Relaxed structures from a DFT study of SF6 adsorbed on TiN(111), with a full layer of O in the places of the next N

They can include metastable forms and reference structures, such as a clean host or a free molecule. Learned potentials proposed many of the starting structures, and made any amorphous part.

A slab (F6N36O24STi48), relaxed in r2SCAN+rVV10 with the first 48 atoms held:
115
Lattice="10.3475 0 0 -5.1737 8.9612 0 0 0 30" pbc="T T F"
O 1.725 0 5
O 6.898 0 5
O -0.862 1.494 5
O 4.311 1.494 5
O 1.725 2.987 5
O 6.898 2.987 5
O -0.862 4.481 5
O 4.311 4.481 5
O -3.449 5.974 5
O 1.725 5.974 5
O -0.862 7.468 5
O 4.311 7.468 5
Ti 3.449 0 5.95
Ti 8.623 0 5.95
Ti 0.862 1.494 5.95
Ti 6.036 1.494 5.95
Ti -1.725 2.987 5.95
Ti 3.449 2.987 5.95
Ti 0.862 4.481 5.95
Ti 6.036 4.481 5.95
Ti -1.725 5.974 5.95
Ti 3.449 5.974 5.95
Ti -4.311 7.468 5.95
Ti 0.862 7.468 5.95
N 0 0 7.17
N 5.174 0 7.17
N 2.587 1.494 7.17
N 7.761 1.494 7.17
N 0 2.987 7.17
N 5.174 2.987 7.17
N -2.587 4.481 7.17
N 2.587 4.481 7.17
N 0 5.974 7.17
N 5.174 5.974 7.17
N -2.587 7.468 7.17
N 2.587 7.468 7.17
Ti 1.725 0 8.389
Ti 6.898 0 8.389
Ti -0.862 1.494 8.389
Ti 4.311 1.494 8.389
Ti 1.725 2.987 8.389
Ti 6.898 2.987 8.389
Ti -0.862 4.481 8.389
Ti 4.311 4.481 8.389
Ti -3.449 5.974 8.389
Ti 1.725 5.974 8.389
Ti -0.862 7.468 8.389
Ti 4.311 7.468 8.389
N 3.45 0.001 9.609
N 8.623 0.002 9.609
N 0.863 1.495 9.609
N 6.037 1.495 9.609
N -1.724 2.989 9.609
N 3.45 2.989 9.609
N 0.863 4.482 9.609
N 6.037 4.482 9.609
N -1.724 5.975 9.609
N 3.45 5.976 9.609
N -4.311 7.469 9.609
N 0.863 7.469 9.609
Ti 0.001 0.002 10.819
Ti 5.176 0.002 10.819
Ti 2.588 1.496 10.817
Ti 7.762 1.496 10.82
Ti 0.001 2.99 10.819
Ti 5.176 2.99 10.819
Ti -2.586 4.483 10.821
Ti 2.588 4.484 10.819
Ti 0.001 5.977 10.82
Ti 5.175 5.977 10.82
Ti -2.586 7.47 10.819
Ti 2.588 7.47 10.819
N 1.725 0.002 12.057
N 6.899 0.003 12.059
N -0.861 1.496 12.058
N 4.314 1.496 12.057
N 1.725 2.99 12.057
N 6.899 2.99 12.06
N -0.861 4.483 12.06
N 4.313 4.483 12.059
N -3.448 5.977 12.059
N 1.726 5.976 12.059
N -0.861 7.47 12.058
N 4.313 7.47 12.059
Ti 3.457 0.01 13.299
Ti 8.629 0.012 13.302
Ti 0.867 1.506 13.299
Ti 6.043 1.506 13.304
Ti -1.718 3 13.302
Ti 3.457 3.001 13.301
Ti 0.868 4.493 13.304
Ti 6.043 4.493 13.302
Ti -1.718 5.986 13.303
Ti 3.456 5.987 13.302
Ti -4.304 7.479 13.303
Ti 0.869 7.48 13.302
O 0.001 0.002 14.227
O 5.174 0.002 14.227
O 2.588 1.495 14.212
O 7.761 1.494 14.229
O 0.003 2.987 14.229
O 5.172 2.987 14.23
O -2.586 4.482 14.23
O 2.588 4.482 14.227
O 0.001 5.976 14.229
O 5.174 5.976 14.229
O -2.586 7.472 14.229
O 2.588 7.469 14.229
F 3.658 0.793 16.818
F 1.432 0.904 16.808
F 2.642 2.777 16.812
S 2.573 1.492 17.721
F 2.504 0.209 18.628
F 3.713 2.078 18.633
F 1.49 2.19 18.622

A slab (F6N36O24STi48), relaxed in r2SCAN+rVV10 with the first 48 atoms held:
115
Lattice="10.3475 0 0 -5.1737 8.9612 0 0 0 30" pbc="T T F"
O 1.725 0 5
O 6.898 0 5
O -0.862 1.494 5
O 4.311 1.494 5
O 1.725 2.987 5
O 6.898 2.987 5
O -0.862 4.481 5
O 4.311 4.481 5
O -3.449 5.974 5
O 1.725 5.974 5
O -0.862 7.468 5
O 4.311 7.468 5
Ti 3.449 0 5.95
Ti 8.623 0 5.95
Ti 0.862 1.494 5.95
Ti 6.036 1.494 5.95
Ti -1.725 2.987 5.95
Ti 3.449 2.987 5.95
Ti 0.862 4.481 5.95
Ti 6.036 4.481 5.95
Ti -1.725 5.974 5.95
Ti 3.449 5.974 5.95
Ti -4.311 7.468 5.95
Ti 0.862 7.468 5.95
N 0 0 7.17
N 5.174 0 7.17
N 2.587 1.494 7.17
N 7.761 1.494 7.17
N 0 2.987 7.17
N 5.174 2.987 7.17
N -2.587 4.481 7.17
N 2.587 4.481 7.17
N 0 5.974 7.17
N 5.174 5.974 7.17
N -2.587 7.468 7.17
N 2.587 7.468 7.17
Ti 1.725 0 8.389
Ti 6.898 0 8.389
Ti -0.862 1.494 8.389
Ti 4.311 1.494 8.389
Ti 1.725 2.987 8.389
Ti 6.898 2.987 8.389
Ti -0.862 4.481 8.389
Ti 4.311 4.481 8.389
Ti -3.449 5.974 8.389
Ti 1.725 5.974 8.389
Ti -0.862 7.468 8.389
Ti 4.311 7.468 8.389
N 3.45 0.002 9.61
N 8.624 0.002 9.609
N 0.863 1.495 9.609
N 6.037 1.494 9.609
N -1.724 2.988 9.609
N 3.45 2.988 9.609
N 0.863 4.482 9.609
N 6.037 4.482 9.609
N -1.724 5.976 9.609
N 3.45 5.976 9.609
N -4.31 7.469 9.609
N 0.863 7.469 9.609
Ti 0.002 0.003 10.819
Ti 5.176 0.003 10.821
Ti 2.588 1.496 10.82
Ti 7.762 1.496 10.819
Ti 0.002 2.99 10.819
Ti 5.175 2.989 10.818
Ti -2.585 4.483 10.819
Ti 2.588 4.483 10.818
Ti 0.001 5.977 10.82
Ti 5.175 5.977 10.817
Ti -2.585 7.47 10.82
Ti 2.588 7.47 10.819
N 1.726 0.003 12.059
N 6.9 0.002 12.059
N -0.861 1.496 12.058
N 4.313 1.496 12.059
N 1.726 2.99 12.059
N 6.9 2.989 12.058
N -0.861 4.483 12.059
N 4.312 4.482 12.057
N -3.447 5.976 12.057
N 1.726 5.976 12.058
N -0.861 7.47 12.06
N 4.313 7.47 12.057
Ti 3.456 0.012 13.301
Ti 8.629 0.011 13.303
Ti 0.87 1.504 13.303
Ti 6.043 1.506 13.303
Ti -1.716 2.998 13.302
Ti 3.457 2.999 13.303
Ti 0.869 4.492 13.302
Ti 6.045 4.492 13.299
Ti -1.718 5.987 13.305
Ti 3.454 5.986 13.301
Ti -4.304 7.481 13.3
Ti 0.868 7.48 13.303
O 0.001 0.002 14.227
O 5.175 0.002 14.229
O 2.587 1.496 14.229
O 7.762 1.495 14.228
O 0.001 2.988 14.228
O 5.176 2.991 14.229
O -2.585 4.48 14.225
O 2.589 4.483 14.228
O 0.001 5.975 14.229
O 5.173 5.974 14.215
O -2.587 7.468 14.23
O 2.589 7.468 14.229
F 6.577 5.441 16.734
F 5.449 7.363 16.784
F 4.363 5.426 16.988
S 5.566 6.114 17.737
F -3.579 6.8 18.485
F 5.684 4.867 18.689
F 4.557 6.786 18.74

A slab (F6N36O24STi48), relaxed in r2SCAN+rVV10 with the first 48 atoms held:
115
Lattice="10.3475 0 0 -5.1737 8.9612 0 0 0 30" pbc="T T F"
O 1.725 0 5
O 6.898 0 5
O -0.862 1.494 5
O 4.311 1.494 5
O 1.725 2.987 5
O 6.898 2.987 5
O -0.862 4.481 5
O 4.311 4.481 5
O -3.449 5.974 5
O 1.725 5.974 5
O -0.862 7.468 5
O 4.311 7.468 5
Ti 3.449 0 5.95
Ti 8.623 0 5.95
Ti 0.862 1.494 5.95
Ti 6.036 1.494 5.95
Ti -1.725 2.987 5.95
Ti 3.449 2.987 5.95
Ti 0.862 4.481 5.95
Ti 6.036 4.481 5.95
Ti -1.725 5.974 5.95
Ti 3.449 5.974 5.95
Ti -4.311 7.468 5.95
Ti 0.862 7.468 5.95
N 0 0 7.17
N 5.174 0 7.17
N 2.587 1.494 7.17
N 7.761 1.494 7.17
N 0 2.987 7.17
N 5.174 2.987 7.17
N -2.587 4.481 7.17
N 2.587 4.481 7.17
N 0 5.974 7.17
N 5.174 5.974 7.17
N -2.587 7.468 7.17
N 2.587 7.468 7.17
Ti 1.725 0 8.389
Ti 6.898 0 8.389
Ti -0.862 1.494 8.389
Ti 4.311 1.494 8.389
Ti 1.725 2.987 8.389
Ti 6.898 2.987 8.389
Ti -0.862 4.481 8.389
Ti 4.311 4.481 8.389
Ti -3.449 5.974 8.389
Ti 1.725 5.974 8.389
Ti -0.862 7.468 8.389
Ti 4.311 7.468 8.389
N 3.45 0.001 9.609
N 8.624 0.002 9.609
N 0.863 1.495 9.609
N 6.036 1.495 9.609
N -1.724 2.989 9.609
N 3.45 2.989 9.609
N 0.863 4.482 9.609
N 6.036 4.482 9.609
N -1.724 5.976 9.609
N 3.45 5.976 9.609
N -4.311 7.469 9.609
N 0.863 7.47 9.609
Ti 0.001 0.001 10.819
Ti 5.175 0.002 10.82
Ti 2.589 1.496 10.819
Ti 7.762 1.496 10.818
Ti 0.001 2.99 10.817
Ti 5.175 2.99 10.82
Ti -2.586 4.483 10.819
Ti 2.589 4.483 10.818
Ti 0.002 5.977 10.819
Ti 5.176 5.977 10.82
Ti -2.586 7.471 10.82
Ti 2.588 7.471 10.82
N 1.726 0.002 12.058
N 6.9 0.002 12.059
N -0.862 1.495 12.057
N 4.312 1.496 12.059
N 1.727 2.99 12.057
N 6.9 2.99 12.058
N -0.861 4.484 12.056
N 4.313 4.483 12.059
N -3.448 5.976 12.059
N 1.726 5.977 12.058
N -0.86 7.47 12.059
N 4.313 7.471 12.059
Ti 3.457 0.013 13.303
Ti 8.63 0.012 13.304
Ti 0.871 1.505 13.298
Ti 6.044 1.506 13.3
Ti -1.719 3 13.3
Ti 3.458 3 13.304
Ti 0.871 4.495 13.302
Ti 6.044 4.494 13.304
Ti -1.718 5.988 13.3
Ti 3.457 5.987 13.3
Ti -4.304 7.48 13.303
Ti 0.869 7.481 13.304
O 0.001 0.003 14.228
O 5.175 0.001 14.229
O 2.587 1.496 14.228
O 7.763 1.496 14.228
O 0.001 2.989 14.213
O 5.174 2.989 14.229
O -2.585 4.481 14.228
O 2.586 4.481 14.228
O 0.002 5.974 14.227
O 5.175 5.975 14.229
O -2.586 7.469 14.229
O 2.588 7.47 14.228
F -1.313 2.917 16.823
F 0.506 4.206 16.822
F 0.712 1.986 16.873
S -0.045 3.056 17.747
F -0.8 4.125 18.62
F -0.597 1.909 18.671
F 1.221 3.194 18.67

A slab (F6N36O24STi48), relaxed in r2SCAN+rVV10 with the first 48 atoms held:
115
Lattice="10.3475 0 0 -5.1737 8.9612 0 0 0 30" pbc="T T F"
O 1.725 0 5
O 6.898 0 5
O -0.862 1.494 5
O 4.311 1.494 5
O 1.725 2.987 5
O 6.898 2.987 5
O -0.862 4.481 5
O 4.311 4.481 5
O -3.449 5.974 5
O 1.725 5.974 5
O -0.862 7.468 5
O 4.311 7.468 5
Ti 3.449 0 5.95
Ti 8.623 0 5.95
Ti 0.862 1.494 5.95
Ti 6.036 1.494 5.95
Ti -1.725 2.987 5.95
Ti 3.449 2.987 5.95
Ti 0.862 4.481 5.95
Ti 6.036 4.481 5.95
Ti -1.725 5.974 5.95
Ti 3.449 5.974 5.95
Ti -4.311 7.468 5.95
Ti 0.862 7.468 5.95
N 0 0 7.17
N 5.174 0 7.17
N 2.587 1.494 7.17
N 7.761 1.494 7.17
N 0 2.987 7.17
N 5.174 2.987 7.17
N -2.587 4.481 7.17
N 2.587 4.481 7.17
N 0 5.974 7.17
N 5.174 5.974 7.17
N -2.587 7.468 7.17
N 2.587 7.468 7.17
Ti 1.725 0 8.389
Ti 6.898 0 8.389
Ti -0.862 1.494 8.389
Ti 4.311 1.494 8.389
Ti 1.725 2.987 8.389
Ti 6.898 2.987 8.389
Ti -0.862 4.481 8.389
Ti 4.311 4.481 8.389
Ti -3.449 5.974 8.389
Ti 1.725 5.974 8.389
Ti -0.862 7.468 8.389
Ti 4.311 7.468 8.389
N 3.45 0.001 9.609
N 8.624 0.001 9.609
N 0.863 1.495 9.609
N 6.037 1.495 9.609
N -1.724 2.989 9.609
N 3.45 2.989 9.609
N 0.863 4.482 9.609
N 6.037 4.482 9.609
N -1.724 5.976 9.609
N 3.45 5.976 9.609
N -4.311 7.469 9.609
N 0.863 7.469 9.609
Ti 0.002 0.002 10.82
Ti 5.175 0.003 10.819
Ti 2.588 1.496 10.819
Ti 7.763 1.496 10.819
Ti 0.002 2.989 10.819
Ti 5.175 2.99 10.819
Ti -2.586 4.483 10.819
Ti 2.588 4.483 10.82
Ti 0.002 5.976 10.819
Ti 5.175 5.976 10.82
Ti -2.586 7.47 10.819
Ti 2.589 7.47 10.82
N 1.726 0.002 12.059
N 6.9 0.002 12.058
N -0.861 1.496 12.058
N 4.313 1.496 12.058
N 1.726 2.989 12.059
N 6.9 2.99 12.058
N -0.861 4.483 12.058
N 4.313 4.483 12.059
N -3.448 5.976 12.059
N 1.726 5.976 12.059
N -0.861 7.47 12.058
N 4.313 7.47 12.059
Ti 3.455 0.012 13.303
Ti 8.63 0.011 13.303
Ti 0.869 1.505 13.302
Ti 6.043 1.506 13.3
Ti -1.717 2.999 13.302
Ti 3.457 2.999 13.303
Ti 0.87 4.492 13.303
Ti 6.043 4.493 13.303
Ti -1.718 5.987 13.302
Ti 3.456 5.986 13.302
Ti -4.306 7.479 13.302
Ti 0.87 7.478 13.3
O 0 0.002 14.229
O 5.173 0.003 14.22
O 2.588 1.494 14.229
O 7.763 1.497 14.225
O 0.001 2.989 14.228
O 5.175 2.987 14.229
O -2.586 4.482 14.228
O 2.587 4.481 14.229
O 0 5.973 14.225
O 5.175 5.975 14.229
O -2.585 7.469 14.229
O 2.587 7.47 14.229
F 6.779 0.366 16.712
F 0.483 7.401 16.727
F 4.593 0.353 17.14
S 0.677 8.587 17.746
F 1.934 7.859 18.35
F 6.044 0.809 18.765
F -0.25 7.846 18.78

A slab (F6N36O24STi48), relaxed in r2SCAN+rVV10 with the first 48 atoms held:
115
Lattice="10.3475 0 0 -5.1737 8.9612 0 0 0 30" pbc="T T F"
O 1.725 0 5
O 6.898 0 5
O -0.862 1.494 5
O 4.311 1.494 5
O 1.725 2.987 5
O 6.898 2.987 5
O -0.862 4.481 5
O 4.311 4.481 5
O -3.449 5.974 5
O 1.725 5.974 5
O -0.862 7.468 5
O 4.311 7.468 5
Ti 3.449 0 5.95
Ti 8.623 0 5.95
Ti 0.862 1.494 5.95
Ti 6.036 1.494 5.95
Ti -1.725 2.987 5.95
Ti 3.449 2.987 5.95
Ti 0.862 4.481 5.95
Ti 6.036 4.481 5.95
Ti -1.725 5.974 5.95
Ti 3.449 5.974 5.95
Ti -4.311 7.468 5.95
Ti 0.862 7.468 5.95
N 0 0 7.17
N 5.174 0 7.17
N 2.587 1.494 7.17
N 7.761 1.494 7.17
N 0 2.987 7.17
N 5.174 2.987 7.17
N -2.587 4.481 7.17
N 2.587 4.481 7.17
N 0 5.974 7.17
N 5.174 5.974 7.17
N -2.587 7.468 7.17
N 2.587 7.468 7.17
Ti 1.725 0 8.389
Ti 6.898 0 8.389
Ti -0.862 1.494 8.389
Ti 4.311 1.494 8.389
Ti 1.725 2.987 8.389
Ti 6.898 2.987 8.389
Ti -0.862 4.481 8.389
Ti 4.311 4.481 8.389
Ti -3.449 5.974 8.389
Ti 1.725 5.974 8.389
Ti -0.862 7.468 8.389
Ti 4.311 7.468 8.389
N 3.457 0.022 9.605
N 0.877 1.512 9.605
N 6.039 1.49 9.603
N -1.725 2.99 9.613
N 3.453 2.993 9.611
N 0.858 4.482 9.603
N 6.032 4.493 9.615
N -1.751 5.972 9.601
N 3.462 5.977 9.615
N 0.865 7.469 9.613
N 6.033 7.463 9.618
N 3.46 8.937 9.601
Ti 0.023 0.028 10.774
Ti 5.185 0.018 10.837
Ti 7.779 1.437 10.78
Ti 2.61 1.533 10.841
Ti 0.009 3.006 10.837
Ti 5.237 2.998 10.833
Ti 2.565 4.541 10.833
Ti -0.058 5.962 10.78
Ti -2.574 7.502 10.774
Ti 7.711 4.5 10.878
Ti 5.142 5.919 10.932
Ti 2.628 7.435 10.878
N 4.276 4.419 11.947
N 6.916 0 12.045
N 6.95 2.923 11.998
N -0.871 4.496 12.045
N -3.438 6.026 12.03
N 1.643 5.987 11.998
N 4.351 7.503 12.03
N 1.727 0.005 12.06
N -0.836 1.492 12.05
N 4.32 1.516 12.068
N 1.74 3.006 12.068
N -0.877 7.49 12.05
Ti 8.655 0.004 13.236
Ti 6.09 1.532 13.238
Ti 8.587 3.001 13.215
Ti 3.527 3.121 13.177
Ti 0.868 4.547 13.238
Ti -1.737 6.004 13.236
Ti 0.892 7.444 13.215
Ti 6.027 7.452 13.185
Ti 3.477 0.019 13.423
Ti 0.864 1.527 13.423
O 0.019 0.017 14.224
O 5.171 0.009 14.209
O 2.591 1.501 14.226
O 7.771 1.5 14.213
O 0.009 2.989 14.209
O 0 5.987 14.213
O -2.582 7.492 14.224
O 5.262 3.008 14.33
O 7.747 4.481 14.318
O 2.561 4.568 14.33
O 2.594 7.457 14.318
O 5.214 6.044 14.629
Ti 6.114 4.436 15.092
Ti 3.372 6.019 15.092
F 4.185 4.26 16.315
F 6.644 4.366 16.816
F 3.045 6.442 16.816
F 4.808 3.008 18.207
F 2.795 4.172 18.212
S 4.306 4.463 18.222
F 4.337 4.507 19.823

A slab (F6N36O24STi48), relaxed in rev-vdW-DF2 with the first 48 atoms held:
115
Lattice="10.362 0 0 -5.181 8.9737 0 0 0 30.042" pbc="T T F"
O 1.727 0 5.007
O 6.908 0 5.007
O -0.863 1.496 5.007
O 4.317 1.496 5.007
O 1.727 2.991 5.007
O 6.908 2.991 5.007
O -0.863 4.487 5.007
O 4.317 4.487 5.007
O -3.454 5.982 5.007
O 1.727 5.982 5.007
O -0.863 7.479 5.007
O 4.317 7.479 5.007
Ti 3.454 0 5.958
Ti 8.635 0 5.958
Ti 0.863 1.496 5.958
Ti 6.045 1.496 5.958
Ti -1.727 2.991 5.958
Ti 3.454 2.991 5.958
Ti 0.863 4.487 5.958
Ti 6.045 4.487 5.958
Ti -1.727 5.982 5.958
Ti 3.454 5.982 5.958
Ti -4.317 7.479 5.958
Ti 0.863 7.479 5.958
N 0 0 7.18
N 5.181 0 7.18
N 2.591 1.496 7.18
N 7.772 1.496 7.18
N 0 2.991 7.18
N 5.181 2.991 7.18
N -2.591 4.487 7.18
N 2.591 4.487 7.18
N 0 5.982 7.18
N 5.181 5.982 7.18
N -2.591 7.479 7.18
N 2.591 7.479 7.18
Ti 1.727 0 8.401
Ti 6.908 0 8.401
Ti -0.863 1.496 8.401
Ti 4.317 1.496 8.401
Ti 1.727 2.991 8.401
Ti 6.908 2.991 8.401
Ti -0.863 4.487 8.401
Ti 4.317 4.487 8.401
Ti -3.454 5.982 8.401
Ti 1.727 5.982 8.401
Ti -0.863 7.479 8.401
Ti 4.317 7.479 8.401
N 3.455 0.001 9.622
N 8.635 0.002 9.622
N 0.864 1.497 9.622
N 6.045 1.497 9.622
N -1.727 2.993 9.622
N 3.455 2.993 9.622
N 0.864 4.489 9.622
N 6.046 4.489 9.622
N -1.726 5.984 9.622
N 3.455 5.984 9.622
N -4.317 7.48 9.622
N 0.865 7.479 9.622
Ti 0.001 0.003 10.834
Ti 5.183 0.003 10.834
Ti 2.592 1.499 10.832
Ti 7.773 1.499 10.835
Ti 0.001 2.995 10.834
Ti 5.183 2.995 10.834
Ti -2.589 4.49 10.836
Ti 2.592 4.491 10.834
Ti 0.001 5.986 10.835
Ti 5.183 5.986 10.835
Ti -2.589 7.48 10.834
Ti 2.592 7.481 10.835
N 1.728 0.002 12.071
N 6.909 0.002 12.073
N -0.863 1.498 12.073
N 4.319 1.498 12.071
N 1.728 2.994 12.071
N 6.909 2.993 12.074
N -0.862 4.489 12.073
N 4.319 4.489 12.072
N -3.453 5.985 12.074
N 1.728 5.985 12.073
N -0.862 7.48 12.073
N 4.319 7.481 12.073
Ti 3.46 0.009 13.316
Ti 8.641 0.01 13.319
Ti 0.868 1.506 13.316
Ti 6.051 1.507 13.32
Ti -1.721 3.002 13.319
Ti 3.46 3.003 13.316
Ti 0.868 4.498 13.32
Ti 6.051 4.497 13.319
Ti -1.722 5.993 13.319
Ti 3.46 5.993 13.319
Ti -4.311 7.488 13.32
Ti 0.87 7.489 13.319
O 2.591 1.497 14.242
O 0.001 0.002 14.254
O 5.181 0.002 14.254
O 7.772 1.497 14.255
O 0.002 2.992 14.255
O 5.179 2.992 14.255
O -2.59 4.488 14.256
O 2.591 4.488 14.253
O 0.001 5.984 14.255
O 5.181 5.984 14.255
O -2.59 7.481 14.255
O 2.591 7.479 14.255
F 2.651 2.874 16.93
F 1.496 0.937 16.984
F 3.751 0.905 16.965
S 2.641 1.593 17.878
F 2.63 0.313 18.826
F 3.784 2.247 18.772
F 1.532 2.28 18.791

A slab (F6N36O24STi48), relaxed in vdW-DF2 with the first 48 atoms held:
115
Lattice="10.6041 0 0 -5.3021 9.1834 0 0 0 30.744" pbc="T T F"
O 1.768 0 5.124
O 7.069 0 5.124
O -0.883 1.531 5.124
O 4.418 1.531 5.124
O 1.768 3.061 5.124
O 7.069 3.061 5.124
O -0.883 4.592 5.124
O 4.418 4.592 5.124
O -3.535 6.122 5.124
O 1.768 6.122 5.124
O -0.883 7.653 5.124
O 4.418 7.653 5.124
Ti 3.534 0 6.098
Ti 8.837 0 6.098
Ti 0.883 1.531 6.098
Ti 6.186 1.531 6.098
Ti -1.768 3.061 6.098
Ti 3.534 3.061 6.098
Ti 0.883 4.592 6.098
Ti 6.186 4.592 6.098
Ti -1.768 6.122 6.098
Ti 3.534 6.122 6.098
Ti -4.418 7.653 6.098
Ti 0.883 7.653 6.098
N 0 0 7.348
N 5.302 0 7.348
N 2.651 1.531 7.348
N 7.953 1.531 7.348
N 0 3.061 7.348
N 5.302 3.061 7.348
N -2.651 4.592 7.348
N 2.651 4.592 7.348
N 0 6.122 7.348
N 5.302 6.122 7.348
N -2.651 7.653 7.348
N 2.651 7.653 7.348
Ti 1.768 0 8.597
Ti 7.069 0 8.597
Ti -0.883 1.531 8.597
Ti 4.418 1.531 8.597
Ti 1.768 3.061 8.597
Ti 7.069 3.061 8.597
Ti -0.883 4.592 8.597
Ti 4.418 4.592 8.597
Ti -3.535 6.122 8.597
Ti 1.768 6.122 8.597
Ti -0.883 7.653 8.597
Ti 4.418 7.653 8.597
N 3.535 0 9.846
N 8.837 0.001 9.847
N 0.884 1.532 9.846
N 6.186 1.532 9.847
N -1.767 3.062 9.847
N 3.535 3.062 9.846
N 0.884 4.593 9.847
N 6.186 4.593 9.847
N -1.767 6.123 9.847
N 3.535 6.123 9.847
N -4.418 7.654 9.846
N 0.884 7.653 9.847
Ti 0 0 11.085
Ti 5.303 0.001 11.085
Ti 2.651 1.531 11.082
Ti 7.954 1.531 11.087
Ti 0 3.062 11.085
Ti 5.303 3.062 11.085
Ti -2.651 4.592 11.086
Ti 2.651 4.593 11.085
Ti 0 6.123 11.087
Ti 5.302 6.123 11.086
Ti -2.651 7.653 11.085
Ti 2.651 7.653 11.085
N 1.768 0.001 12.348
N 4.421 1.533 12.348
N 1.768 3.064 12.348
N 7.071 0.002 12.351
N -0.882 1.533 12.35
N 7.071 3.063 12.351
N -0.882 4.594 12.351
N 4.42 4.594 12.35
N -3.533 6.125 12.351
N 1.769 6.125 12.351
N -0.882 7.655 12.35
N 4.42 7.655 12.351
Ti 3.546 0.015 13.632
Ti 8.847 0.017 13.637
Ti 0.892 1.548 13.633
Ti 6.197 1.548 13.641
Ti -1.757 3.079 13.637
Ti 3.545 3.08 13.635
Ti 0.892 4.61 13.64
Ti 6.197 4.608 13.637
Ti -1.758 6.139 13.637
Ti 3.544 6.139 13.637
Ti -4.408 7.669 13.641
Ti 0.894 7.67 13.638
O 2.653 1.533 14.545
O 0.003 0.003 14.561
O 5.302 0.003 14.561
O 7.954 1.532 14.562
O 0.004 3.062 14.562
O 5.301 3.062 14.562
O -2.65 4.594 14.563
O 2.653 4.593 14.561
O 0.002 6.125 14.562
O 5.303 6.125 14.562
O -2.649 7.658 14.562
O 2.652 7.655 14.562
F 3.832 0.847 17.243
F 1.535 0.856 17.263
F 2.692 2.842 17.261
S 2.694 1.511 18.192
F 2.697 0.183 19.121
F 1.559 2.175 19.139
F 3.853 2.164 19.119

A slab (F6N36O24STi48), relaxed in rev-vdW-DF2 with the first 48 atoms held:
115
Lattice="10.362 0 0 -5.181 8.9737 0 0 0 30.042" pbc="T T F"
O 1.727 0 5.007
O 6.908 0 5.007
O -0.863 1.496 5.007
O 4.317 1.496 5.007
O 1.727 2.991 5.007
O 6.908 2.991 5.007
O -0.863 4.487 5.007
O 4.317 4.487 5.007
O -3.454 5.982 5.007
O 1.727 5.982 5.007
O -0.863 7.479 5.007
O 4.317 7.479 5.007
Ti 3.454 0 5.958
Ti 8.635 0 5.958
Ti 0.863 1.496 5.958
Ti 6.045 1.496 5.958
Ti -1.727 2.991 5.958
Ti 3.454 2.991 5.958
Ti 0.863 4.487 5.958
Ti 6.045 4.487 5.958
Ti -1.727 5.982 5.958
Ti 3.454 5.982 5.958
Ti -4.317 7.479 5.958
Ti 0.863 7.479 5.958
N 0 0 7.18
N 5.181 0 7.18
N 2.591 1.496 7.18
N 7.772 1.496 7.18
N 0 2.991 7.18
N 5.181 2.991 7.18
N -2.591 4.487 7.18
N 2.591 4.487 7.18
N 0 5.982 7.18
N 5.181 5.982 7.18
N -2.591 7.479 7.18
N 2.591 7.479 7.18
Ti 1.727 0 8.401
Ti 6.908 0 8.401
Ti -0.863 1.496 8.401
Ti 4.317 1.496 8.401
Ti 1.727 2.991 8.401
Ti 6.908 2.991 8.401
Ti -0.863 4.487 8.401
Ti 4.317 4.487 8.401
Ti -3.454 5.982 8.401
Ti 1.727 5.982 8.401
Ti -0.863 7.479 8.401
Ti 4.317 7.479 8.401
N 3.462 0.021 9.618
N 0.878 1.513 9.618
N 6.048 1.492 9.615
N -1.727 2.995 9.626
N 3.457 2.997 9.625
N 0.858 4.488 9.615
N 6.04 4.499 9.627
N -1.753 5.98 9.613
N 3.466 5.985 9.627
N 0.866 7.48 9.626
N 6.041 7.472 9.631
N 3.465 8.95 9.613
Ti 0.022 0.027 10.792
Ti 7.791 1.442 10.794
Ti 5.242 3 10.846
Ti 2.567 4.544 10.846
Ti -0.056 5.973 10.794
Ti -2.578 7.51 10.792
Ti 5.191 0.018 10.851
Ti 2.611 1.531 10.856
Ti 0.01 3.009 10.851
Ti 7.726 4.506 10.889
Ti 5.15 5.929 10.94
Ti 2.63 7.448 10.889
N 6.957 2.932 12.015
N 4.284 4.429 11.966
N -3.446 6.03 12.048
N 1.651 5.995 12.015
N 4.355 7.508 12.048
N 1.729 0.004 12.077
N 6.925 0.001 12.059
N -0.837 1.495 12.066
N 4.324 1.519 12.085
N 1.744 3.009 12.085
N -0.871 4.502 12.059
N -0.878 7.5 12.066
Ti 8.6 3 13.232
Ti 3.534 3.129 13.195
Ti 0.889 7.452 13.232
Ti 6.039 7.468 13.201
Ti 8.668 0.004 13.251
Ti 6.1 1.532 13.254
Ti 0.868 4.553 13.254
Ti -1.74 6.013 13.251
Ti 3.483 0.021 13.441
Ti 0.867 1.532 13.441
O 0.017 0.015 14.249
O 5.181 0.009 14.237
O 7.783 1.502 14.239
O 0.008 2.996 14.237
O 0 5.996 14.239
O -2.586 7.5 14.249
O 2.595 1.503 14.255
O 7.756 4.488 14.341
O 2.599 7.465 14.341
O 5.27 3.014 14.353
O 2.566 4.575 14.353
O 5.216 6.043 14.676
Ti 6.128 4.438 15.137
Ti 3.37 6.029 15.136
F 4.156 4.207 16.384
F 6.655 4.367 16.872
F 3.045 6.451 16.872
F 4.785 2.96 18.317
F 2.742 4.128 18.301
S 4.273 4.434 18.289
F 4.315 4.532 19.913
